Relaxed structures from a DFT study of the CsCl-type RuAl(110) / 7 atomic planes of Ta-terminated rock-salt TaN(111) / CsCl-type RuAl(110) junction

They can include metastable forms and reference structures, such as a clean host or a free molecule. Learned potentials proposed many of the starting structures, and made any amorphous part.

The stack (80 Al, 36 N, 80 Ru and 48 Ta atoms), relaxed in r2SCAN under constraints:
244
Lattice="6.05 0 0 0 16.6345 0 0 0 43" pbc="T T F"
Al 1.512 0 6.5
Al 4.537 0 6.5
Ru 0 2.079 6.5
Ru 3.025 2.079 6.5
Al 1.512 4.159 6.5
Al 4.537 4.159 6.5
Ru 0 6.238 6.5
Ru 3.025 6.238 6.5
Al 1.512 8.317 6.5
Al 4.537 8.317 6.5
Ru 0 10.397 6.5
Ru 3.025 10.397 6.5
Al 1.512 12.476 6.5
Al 4.537 12.476 6.5
Ru 0 14.555 6.5
Ru 3.025 14.555 6.5
Ru 0 0 8.607
Ru 3.025 0 8.607
Al 1.512 2.079 8.607
Al 4.537 2.079 8.607
Ru 0 4.159 8.607
Ru 3.025 4.159 8.607
Al 1.512 6.238 8.607
Al 4.537 6.238 8.607
Ru 0 8.317 8.607
Ru 3.025 8.317 8.607
Al 1.512 10.397 8.607
Al 4.537 10.397 8.607
Ru 0 12.476 8.607
Ru 3.025 12.476 8.607
Al 1.512 14.555 8.607
Al 4.537 14.555 8.607
Al 1.481 0.009 10.681
Al 4.506 0.009 10.681
Ru 0.008 2.091 10.719
Ru 3.033 2.091 10.719
Al 1.552 4.161 10.703
Al 4.577 4.161 10.703
Ru 0.047 6.237 10.702
Ru 3.072 6.237 10.702
Al 1.546 8.316 10.704
Al 4.571 8.316 10.704
Ru 3.023 10.387 10.728
Ru 6.048 10.387 10.728
Al 1.475 12.467 10.694
Al 4.5 12.467 10.694
Ru 2.977 14.554 10.685
Ru 6.002 14.554 10.685
Ru 2.941 0.004 12.787
Ru 5.966 0.004 12.787
Al 1.532 2.095 12.845
Al 4.557 2.095 12.845
Ru 0.108 4.179 12.836
Ru 3.133 4.179 12.836
Al 1.626 6.238 12.813
Al 4.651 6.238 12.813
Ru 0.091 8.297 12.838
Ru 3.116 8.297 12.838
Ru 2.926 12.477 12.809
Ru 5.951 12.477 12.809
Al 1.398 14.557 12.771
Al 4.423 14.557 12.771
Al 1.504 10.393 12.863
Al 4.529 10.393 12.863
Al 1.756 4.202 14.84
Al 4.781 4.202 14.84
Al 1.717 8.284 14.844
Al 4.742 8.284 14.844
Al 1.274 12.554 14.813
Al 4.299 12.554 14.813
Al 1.316 16.608 14.773
Al 4.341 16.608 14.773
Ru 2.703 14.583 15.037
Ru 5.728 14.583 15.037
Ru 0.06 2.093 15.146
Ru 3.085 2.093 15.146
Ru 0.36 6.231 15.174
Ru 3.385 6.231 15.174
Ru 3.007 10.407 15.154
Ru 6.032 10.407 15.154
Ta 2.348 0.667 17.206
Ta 5.373 0.667 17.206
Ta 2.371 11.76 17.173
Ta 5.396 11.76 17.173
Ta 0.921 14.605 17.228
Ta 3.946 14.605 17.228
Ta 0.644 3.496 17.264
Ta 3.669 3.496 17.264
Ta 2.093 6.145 17.308
Ta 5.118 6.144 17.308
Ta 0.681 8.939 17.308
Ta 3.706 8.939 17.308
N 2.398 13.545 18.414
N 5.423 13.545 18.414
N 2.208 2.47 18.451
N 5.233 2.47 18.451
N 2.205 7.881 18.518
N 5.23 7.881 18.518
N 0.848 11.063 18.524
N 3.873 11.063 18.524
N 0.788 16.561 18.548
N 3.813 16.561 18.548
N 0.636 5.32 18.709
N 3.661 5.32 18.709
Ta 2.341 9.878 19.519
Ta 5.366 9.878 19.519
Ta 2.296 15.456 19.626
Ta 5.321 15.456 19.626
Ta 0.838 12.904 19.846
Ta 3.863 12.904 19.846
Ta 0.75 1.825 19.907
Ta 3.775 1.825 19.907
Ta 2.195 4.234 19.88
Ta 5.219 4.234 19.88
Ta 0.682 7.262 20.004
Ta 3.707 7.262 20.004
N 2.27 0.593 20.868
N 5.295 0.593 20.868
N 2.332 11.713 20.854
N 5.357 11.713 20.854
N 0.802 9.331 21.021
N 3.827 9.331 21.021
N 2.206 6.123 21.143
N 5.231 6.123 21.143
N 0.787 14.882 21.089
N 3.812 14.882 21.089
N 0.688 3.726 21.347
N 3.713 3.726 21.347
Ta 2.304 13.733 22.137
Ta 5.329 13.733 22.137
Ta 2.292 8.214 22.173
Ta 5.317 8.214 22.173
Ta 0.793 11.206 22.325
Ta 3.818 11.206 22.325
Ta 0.758 0.098 22.364
Ta 3.783 0.098 22.364
Ta 2.219 2.542 22.398
Ta 5.244 2.542 22.398
Ta 0.708 5.57 22.684
Ta 3.733 5.57 22.684
N 2.302 10.134 23.435
N 5.327 10.134 23.435
N 0.79 13.035 23.534
N 3.815 13.035 23.534
N 2.273 15.555 23.469
N 5.298 15.555 23.469
N 2.219 4.275 23.594
N 5.244 4.275 23.594
N 0.763 7.689 23.605
N 3.788 7.689 23.605
N 0.717 1.899 23.854
N 3.742 1.899 23.854
Ta 2.3 12.006 24.718
Ta 5.325 12.005 24.718
Ta 2.247 0.799 24.913
Ta 5.272 0.799 24.913
Ta 2.265 6.852 24.868
Ta 5.29 6.852 24.869
Ta 0.777 9.489 24.899
Ta 3.802 9.489 24.899
Ta 0.77 14.679 24.866
Ta 3.795 14.679 24.866
Ta 0.713 3.878 25.065
Ta 3.738 3.878 25.065
Ru 2.293 5.56 27.017
Ru 5.318 5.56 27.017
Ru 2.291 9.882 27.005
Ru 5.316 9.882 27.005
Ru 2.282 14.225 26.969
Ru 5.307 14.225 26.969
Ru 2.289 1.827 27.103
Ru 5.314 1.827 27.103
Al 0.778 12.051 27.132
Al 3.803 12.051 27.132
Al 0.768 16.328 27.245
Al 3.793 16.328 27.245
Al 0.774 7.735 27.251
Al 3.799 7.735 27.251
Al 0.784 3.707 27.712
Al 3.809 3.707 27.712
Ru 2.288 12.044 29.196
Ru 5.313 12.044 29.196
Ru 2.289 7.878 29.258
Ru 5.314 7.878 29.258
Al 0.777 9.964 29.283
Al 3.802 9.964 29.283
Al 0.775 14.117 29.258
Al 3.8 14.117 29.258
Ru 2.287 16.19 29.27
Ru 5.312 16.19 29.27
Al 0.777 1.596 29.374
Al 3.802 1.596 29.374
Al 0.778 5.835 29.352
Al 3.803 5.835 29.352
Ru 2.292 3.723 29.583
Ru 5.317 3.723 29.583
Al 0.777 7.907 31.42
Al 3.802 7.907 31.42
Ru 2.289 9.973 31.412
Ru 5.314 9.973 31.412
Al 0.777 12.04 31.38
Al 3.802 12.04 31.38
Ru 2.289 14.106 31.406
Ru 5.314 14.106 31.406
Al 0.776 16.172 31.424
Al 3.801 16.172 31.424
Ru 2.29 1.613 31.468
Ru 5.315 1.613 31.468
Ru 2.29 5.835 31.462
Ru 5.315 5.835 31.462
Al 0.778 3.725 31.583
Al 3.803 3.725 31.583
Al 0.777 1.643 33.544
Al 3.802 1.643 33.544
Ru 2.29 3.723 33.544
Ru 5.315 3.723 33.544
Al 0.777 5.802 33.544
Al 3.802 5.802 33.544
Ru 2.29 7.881 33.544
Ru 5.315 7.881 33.544
Al 0.777 9.961 33.544
Al 3.802 9.961 33.544
Ru 2.29 12.04 33.544
Ru 5.315 12.04 33.544
Al 0.777 14.119 33.544
Al 3.802 14.119 33.544
Ru 2.29 16.199 33.544
Ru 5.315 16.199 33.544
Ru 2.29 1.643 35.651
Ru 5.315 1.643 35.651
Al 0.777 3.723 35.651
Al 3.802 3.723 35.651
Ru 2.29 5.802 35.651
Ru 5.315 5.802 35.651
Al 0.777 7.881 35.651
Al 3.802 7.881 35.651
Ru 2.29 9.961 35.651
Ru 5.315 9.961 35.651
Al 0.777 12.04 35.651
Al 3.802 12.04 35.651
Ru 2.29 14.119 35.651
Ru 5.315 14.119 35.651
Al 0.777 16.199 35.651
Al 3.802 16.199 35.651

The stack (80 Al, 36 N, 80 Ru and 48 Ta atoms), relaxed in r2SCAN under constraints:
244
Lattice="6.05 0 0 0 16.6345 0 0 0 43" pbc="T T F"
Al 1.512 0 6.5
Al 4.537 0 6.5
Ru 0 2.079 6.5
Ru 3.025 2.079 6.5
Al 1.512 4.159 6.5
Al 4.537 4.159 6.5
Ru 0 6.238 6.5
Ru 3.025 6.238 6.5
Al 1.512 8.317 6.5
Al 4.537 8.317 6.5
Ru 0 10.397 6.5
Ru 3.025 10.397 6.5
Al 1.512 12.476 6.5
Al 4.537 12.476 6.5
Ru 0 14.555 6.5
Ru 3.025 14.555 6.5
Ru 0 0 8.607
Ru 3.025 0 8.607
Al 1.512 2.079 8.607
Al 4.537 2.079 8.607
Ru 0 4.159 8.607
Ru 3.025 4.159 8.607
Al 1.512 6.238 8.607
Al 4.537 6.238 8.607
Ru 0 8.317 8.607
Ru 3.025 8.317 8.607
Al 1.512 10.397 8.607
Al 4.537 10.397 8.607
Ru 0 12.476 8.607
Ru 3.025 12.476 8.607
Al 1.512 14.555 8.607
Al 4.537 14.555 8.607
Al 1.516 8.316 10.565
Al 4.533 8.316 10.565
Ru 0 2.068 10.742
Ru 3.025 2.068 10.743
Al 1.514 4.131 10.734
Al 4.536 4.131 10.734
Ru 0 6.203 10.687
Ru 3.025 6.202 10.686
Ru 0 10.429 10.682
Ru 3.025 10.428 10.682
Al 1.513 12.504 10.727
Al 4.538 12.505 10.728
Ru 0.001 14.571 10.748
Ru 3.025 14.57 10.748
Al 1.513 0.001 10.77
Al 4.538 0.001 10.769
Ru 3.024 8.313 12.569
Ru 6.048 8.312 12.556
Al 1.521 6.199 12.791
Al 4.528 6.199 12.791
Al 1.512 10.444 12.769
Al 4.538 10.445 12.77
Al 1.512 2.081 12.882
Al 4.54 2.081 12.882
Ru 0 4.164 12.897
Ru 3.025 4.158 12.904
Ru 0.002 12.488 12.883
Ru 3.025 12.488 12.882
Al 1.513 14.563 12.898
Al 4.54 14.563 12.898
Ru 0.001 0.006 12.956
Ru 3.027 0.005 12.954
Al 1.501 8.322 14.43
Al 4.544 8.324 14.431
Al 1.502 4.296 14.912
Al 4.55 4.296 14.915
Al 1.519 12.347 14.907
Al 4.534 12.345 14.903
Al 1.515 0.01 15.014
Al 4.541 0.011 15.016
Ru 0.001 10.21 15.024
Ru 3.022 10.194 15.03
Ru 6.045 6.454 15.07
Ru 0.003 2.172 15.184
Ru 3.027 2.171 15.181
Ru 3.02 6.475 15.17
Ru 0.002 14.465 15.19
Ru 3.029 14.472 15.187
Ta 1.544 8.102 17.068
Ta 4.512 8.101 17.069
Ta 0.003 11.174 17.227
Ta 3.03 11.159 17.234
Ta 1.517 2.533 17.296
Ta 4.542 2.539 17.3
Ta 3.032 5.106 17.296
Ta 0.004 5.303 17.295
Ta 1.517 13.968 17.284
Ta 4.54 13.952 17.283
Ta 0.01 0.025 17.439
Ta 3.028 0.015 17.44
N 4.554 10.031 18.279
N 1.502 10.054 18.294
N 0.006 7.454 18.433
N 1.483 4.323 18.583
N 4.576 4.339 18.601
N 3.023 7.728 18.565
N 0.01 13.06 18.644
N 3.028 13.076 18.636
N 1.516 15.606 18.629
N 4.546 15.613 18.583
N 0.002 1.839 18.756
N 3.032 1.839 18.758
Ta 1.591 6.391 19.474
Ta 4.463 6.397 19.461
Ta 0.002 9.424 19.748
Ta 1.541 11.897 19.734
Ta 4.528 11.886 19.725
Ta 3.027 9.44 19.759
Ta 4.537 0.749 19.883
Ta 1.521 0.766 19.886
Ta 0.015 3.72 20.039
Ta 3.015 3.762 19.997
Ta 3.061 14.878 20.004
Ta 6.025 14.881 20.003
N 1.51 8.243 20.822
N 4.549 8.249 20.818
N 3.044 5.82 21.019
N 6.045 5.82 20.958
N 4.546 13.662 20.96
N 1.515 13.757 21.015
N 1.53 2.621 21.213
N 4.53 2.62 21.151
N 0.01 11.322 21.158
N 3.028 11.411 21.212
N 0.015 0.197 21.348
N 3.024 0.191 21.352
Ta 1.509 4.72 22.131
Ta 4.56 4.679 22.173
Ta 1.547 10.194 22.168
Ta 4.516 10.196 22.166
Ta 0.003 7.676 22.283
Ta 3.037 7.692 22.288
Ta 3.048 13.189 22.447
Ta 6.032 13.178 22.438
Ta 1.522 15.65 22.422
Ta 4.547 15.635 22.412
Ta 3.112 2.044 22.71
Ta 5.983 2.05 22.696
N 1.522 6.602 23.414
N 4.542 6.602 23.412
N 0.008 9.469 23.544
N 1.514 12.015 23.527
N 4.546 11.998 23.536
N 4.551 0.713 23.605
N 0.041 4.117 23.586
N 2.998 4.101 23.568
N 3.028 9.464 23.586
N 1.518 0.991 23.739
N 0.022 15.023 23.877
N 3.02 15.044 23.892
Ta 1.515 8.415 24.732
Ta 4.546 8.426 24.73
Ta 1.52 3.137 24.876
Ta 4.542 3.336 24.874
Ta 0.007 5.908 24.874
Ta 3.033 5.901 24.87
Ta 0.007 11.108 24.887
Ta 3.034 11.123 24.889
Ta 1.521 13.901 24.944
Ta 4.544 13.917 24.937
Ta 3.062 0.34 25.102
Ta 6.03 0.34 25.103
Ru 4.553 1.967 27
Ru 1.521 6.271 26.986
Ru 4.547 6.273 26.989
Ru 1.522 10.612 26.981
Ru 4.545 10.605 26.984
Ru 1.528 1.99 27.101
Ru 1.523 14.866 27.146
Ru 4.551 14.883 27.14
Al 0.009 8.432 27.156
Al 3.032 8.432 27.155
Al 0.022 4.146 27.258
Al 3.024 4.146 27.255
Al 0.005 12.73 27.264
Al 3.04 12.732 27.268
Al 0.023 0.12 27.74
Al 3.029 0.118 27.739
Ru 1.522 8.436 29.215
Ru 4.547 8.437 29.217
Ru 1.524 4.278 29.273
Ru 4.549 4.285 29.266
Al 0.012 6.361 29.288
Al 3.034 6.361 29.289
Al 0.011 10.514 29.273
Al 3.034 10.514 29.273
Ru 1.522 12.589 29.288
Ru 4.548 12.589 29.289
Al 0.003 2.243 29.38
Al 3.046 2.243 29.38
Al 0.012 14.632 29.401
Al 3.036 14.631 29.4
Ru 1.525 0.13 29.614
Ru 4.55 0.129 29.602
Al 0.01 4.31 31.437
Al 3.038 4.311 31.436
Ru 1.523 6.374 31.428
Ru 4.549 6.373 31.428
Al 0.011 8.44 31.401
Al 3.036 8.44 31.402
Ru 1.523 10.505 31.423
Ru 4.548 10.506 31.423
Al 0.011 12.572 31.444
Al 3.036 12.571 31.443
Ru 1.524 2.239 31.483
Ru 4.549 2.24 31.485
Ru 1.524 14.648 31.489
Ru 4.548 14.648 31.489
Al 0.007 0.126 31.606
Al 3.041 0.126 31.606
Ru 1.524 0.124 33.564
Ru 4.549 0.124 33.564
Al 0.011 2.203 33.564
Al 3.036 2.203 33.564
Ru 1.524 4.283 33.564
Ru 4.549 4.283 33.564
Al 0.011 6.362 33.564
Al 3.036 6.362 33.564
Ru 1.524 8.441 33.564
Ru 4.549 8.441 33.564
Al 0.011 10.521 33.564
Al 3.036 10.521 33.564
Ru 1.524 12.6 33.564
Ru 4.549 12.6 33.564
Al 0.011 14.679 33.564
Al 3.036 14.679 33.564
Al 0.011 0.124 35.671
Al 3.036 0.124 35.671
Ru 1.524 2.203 35.671
Ru 4.549 2.203 35.671
Al 0.011 4.283 35.671
Al 3.036 4.283 35.671
Ru 1.524 6.362 35.671
Ru 4.549 6.362 35.671
Al 0.011 8.441 35.671
Al 3.036 8.441 35.671
Ru 1.524 10.521 35.671
Ru 4.549 10.521 35.671
Al 0.011 12.6 35.671
Al 3.036 12.6 35.671
Ru 1.524 14.679 35.671
Ru 4.549 14.679 35.671

One of the parted halves (40 Al, 36 N, 40 Ru and 48 Ta atoms), relaxed in r2SCAN with the first 32 atoms held:
164
Lattice="6.05 0 0 0 16.6345 0 0 0 43" pbc="T T F"
Al 1.512 0 6.5
Al 4.537 0 6.5
Ru 0 2.079 6.5
Ru 3.025 2.079 6.5
Al 1.512 4.159 6.5
Al 4.537 4.159 6.5
Ru 0 6.238 6.5
Ru 3.025 6.238 6.5
Al 1.512 8.317 6.5
Al 4.537 8.317 6.5
Ru 0 10.397 6.5
Ru 3.025 10.397 6.5
Al 1.512 12.476 6.5
Al 4.537 12.476 6.5
Ru 0 14.555 6.5
Ru 3.025 14.555 6.5
Ru 0 0 8.607
Ru 3.025 0 8.607
Al 1.512 2.079 8.607
Al 4.537 2.079 8.607
Ru 0 4.159 8.607
Ru 3.025 4.159 8.607
Al 1.512 6.238 8.607
Al 4.537 6.238 8.607
Ru 0 8.317 8.607
Ru 3.025 8.317 8.607
Al 1.512 10.397 8.607
Al 4.537 10.397 8.607
Ru 0 12.476 8.607
Ru 3.025 12.476 8.607
Al 1.512 14.555 8.607
Al 4.537 14.555 8.607
Al 1.474 0.008 10.704
Al 4.499 0.008 10.704
Ru 3.019 2.084 10.728
Ru 6.044 2.085 10.729
Al 1.542 4.155 10.699
Al 4.567 4.155 10.699
Ru 0.047 6.238 10.691
Ru 3.072 6.237 10.691
Al 1.552 8.319 10.692
Al 4.577 8.319 10.692
Ru 0.007 10.394 10.717
Ru 3.032 10.394 10.717
Al 1.481 12.474 10.689
Al 4.506 12.474 10.689
Ru 2.978 14.56 10.695
Ru 6.003 14.56 10.695
Ru 2.922 -0.002 12.832
Ru 5.947 -0.001 12.832
Ru 0.08 4.169 12.83
Ru 3.105 4.169 12.829
Al 1.627 6.237 12.782
Al 4.652 6.237 12.781
Ru 0.107 8.303 12.811
Ru 3.132 8.303 12.81
Al 1.53 10.39 12.843
Al 4.555 10.391 12.842
Ru 2.941 12.48 12.801
Ru 5.966 12.48 12.801
Al 1.399 14.558 12.793
Al 4.424 14.558 12.793
Al 1.489 2.073 12.865
Al 4.513 2.074 12.864
Al 1.698 4.175 14.822
Al 4.722 4.175 14.822
Al 1.754 8.285 14.8
Al 4.778 8.285 14.801
Al 1.314 12.514 14.794
Al 4.341 12.515 14.795
Al 1.274 16.557 14.843
Al 4.299 16.557 14.843
Ru 0.371 6.246 15.112
Ru 3.396 6.246 15.11
Ru 0.066 10.379 15.141
Ru 3.091 10.381 15.141
Ru 2.708 14.537 15.073
Ru 5.732 14.538 15.073
Ru 2.95 2.041 15.183
Ru 5.974 2.043 15.182
Ta 2.421 0.639 17.231
Ta 5.446 0.641 17.231
Ta 2.128 6.323 17.237
Ta 5.153 6.32 17.24
Ta 0.695 9.032 17.241
Ta 3.719 9.03 17.243
Ta 2.395 11.862 17.212
Ta 5.42 11.863 17.216
Ta 0.728 3.437 17.297
Ta 3.748 3.436 17.297
Ta 0.963 14.488 17.266
Ta 3.99 14.489 17.268
N 2.238 4.55 18.385
N 5.264 4.543 18.391
N 5.269 10.044 18.405
N 2.245 10.053 18.403
N 2.437 15.495 18.511
N 5.462 15.499 18.51
N 0.892 1.378 18.567
N 3.919 1.382 18.565
N 0.66 7.057 18.629
N 3.687 7.062 18.627
N 0.831 12.549 18.617
N 3.85 12.55 18.616
Ta 2.384 2.557 19.593
Ta 5.411 2.561 19.591
Ta 2.212 8.16 19.732
Ta 5.239 8.164 19.737
Ta 2.329 13.629 19.709
Ta 5.357 13.62 19.708
Ta 0.722 5.107 19.859
Ta 3.736 5.108 19.857
Ta 0.786 10.572 19.874
Ta 3.811 10.574 19.875
Ta 0.876 16.149 19.934
Ta 3.908 16.149 19.935
N 2.379 0.758 20.898
N 5.404 0.766 20.907
N 2.236 6.305 20.939
N 5.261 6.272 20.946
N 2.299 11.72 20.996
N 5.325 11.747 20.987
N 0.848 3.121 21.082
N 3.879 3.124 21.079
N 0.708 8.685 21.217
N 3.731 8.686 21.216
N 0.823 14.155 21.173
N 3.847 14.155 21.172
Ta 2.343 4.259 22.202
Ta 5.371 4.258 22.203
Ta 2.238 9.794 22.337
Ta 5.264 9.796 22.347
Ta 2.339 15.333 22.261
Ta 5.365 15.292 22.279
Ta 0.847 1.254 22.42
Ta 3.853 1.255 22.421
Ta 0.731 6.774 22.453
Ta 3.772 6.773 22.452
Ta 0.806 12.316 22.502
Ta 3.807 12.315 22.5
N 2.346 2.498 23.387
N 2.315 13.583 23.44
N 5.37 2.419 23.457
N 2.254 7.921 23.518
N 5.277 7.98 23.474
N 5.338 13.508 23.515
N 0.809 4.804 23.643
N 3.857 4.801 23.642
N 0.833 15.898 23.686
N 3.845 15.899 23.682
N 0.751 10.337 23.778
N 3.745 10.331 23.778
Ta 5.367 0.379 24.656
Ta 2.304 5.816 24.724
Ta 5.294 11.456 24.729
Ta 2.341 0.218 24.774
Ta 0.842 2.973 24.839
Ta 3.819 2.975 24.84
Ta 5.332 5.729 24.778
Ta 0.74 8.434 24.9
Ta 3.801 8.437 24.9
Ta 2.267 11.276 24.851
Ta 0.826 14.051 24.889
Ta 3.8 14.055 24.89

One of the parted halves (40 Al and 40 Ru atoms), relaxed in r2SCAN with the first 32 atoms held:
80
Lattice="6.05 0 0 0 16.6345 0 0 0 43" pbc="T T F"
Al 0.001 0.52 33.502
Al 3.026 0.52 33.502
Ru 1.514 2.599 33.502
Ru 4.539 2.599 33.502
Al 0.001 4.679 33.502
Al 3.026 4.679 33.502
Ru 1.514 6.758 33.502
Ru 4.539 6.758 33.502
Al 0.001 8.837 33.502
Al 3.026 8.837 33.502
Ru 1.514 10.917 33.502
Ru 4.539 10.917 33.502
Al 0.001 12.996 33.502
Al 3.026 12.996 33.502
Ru 1.514 15.075 33.502
Ru 4.539 15.075 33.502
Ru 1.514 0.52 35.609
Ru 4.539 0.52 35.609
Al 0.001 2.599 35.609
Al 3.026 2.599 35.609
Ru 1.514 4.679 35.609
Ru 4.539 4.679 35.609
Al 0.001 6.758 35.609
Al 3.026 6.758 35.609
Ru 1.514 8.837 35.609
Ru 4.539 8.837 35.609
Al 0.001 10.917 35.609
Al 3.026 10.917 35.609
Ru 1.514 12.996 35.609
Ru 4.539 12.996 35.609
Al 0.001 15.075 35.609
Al 3.026 15.075 35.609
Ru 1.514 0.52 27.211
Ru 4.539 0.52 27.21
Al 0.001 2.599 27.245
Al 3.027 2.599 27.245
Ru 1.514 4.678 27.209
Ru 4.539 4.678 27.211
Al 0.001 6.757 27.246
Al 3.026 6.758 27.245
Ru 1.514 8.837 27.211
Ru 4.539 8.837 27.209
Al 0.002 10.916 27.245
Al 3.026 10.916 27.246
Ru 1.514 12.995 27.21
Ru 4.539 12.996 27.211
Al 0.001 15.075 27.246
Al 3.026 15.075 27.246
Al 0.001 0.519 29.295
Al 3.027 0.519 29.295
Ru 1.513 2.598 29.329
Ru 4.539 2.599 29.329
Al 0.002 4.678 29.295
Al 3.025 4.678 29.295
Ru 1.514 6.758 29.328
Ru 4.539 6.757 29.328
Al 0 8.837 29.295
Al 3.027 8.837 29.295
Ru 1.514 10.916 29.328
Ru 4.539 10.917 29.328
Al 0.002 12.996 29.295
Al 3.026 12.995 29.295
Ru 1.514 15.075 29.329
Ru 4.539 15.074 29.329
Ru 1.514 0.52 31.403
Ru 4.539 0.52 31.402
Al 0.001 2.599 31.416
Al 3.026 2.599 31.416
Ru 1.514 4.679 31.402
Ru 4.539 4.679 31.403
Al 0.001 6.758 31.416
Al 3.026 6.758 31.416
Ru 1.514 8.837 31.403
Ru 4.538 8.837 31.403
Al 0.001 10.916 31.416
Al 3.027 10.917 31.416
Ru 1.514 12.995 31.402
Ru 4.539 12.996 31.403
Al 0.002 15.075 31.416
Al 3.026 15.075 31.416
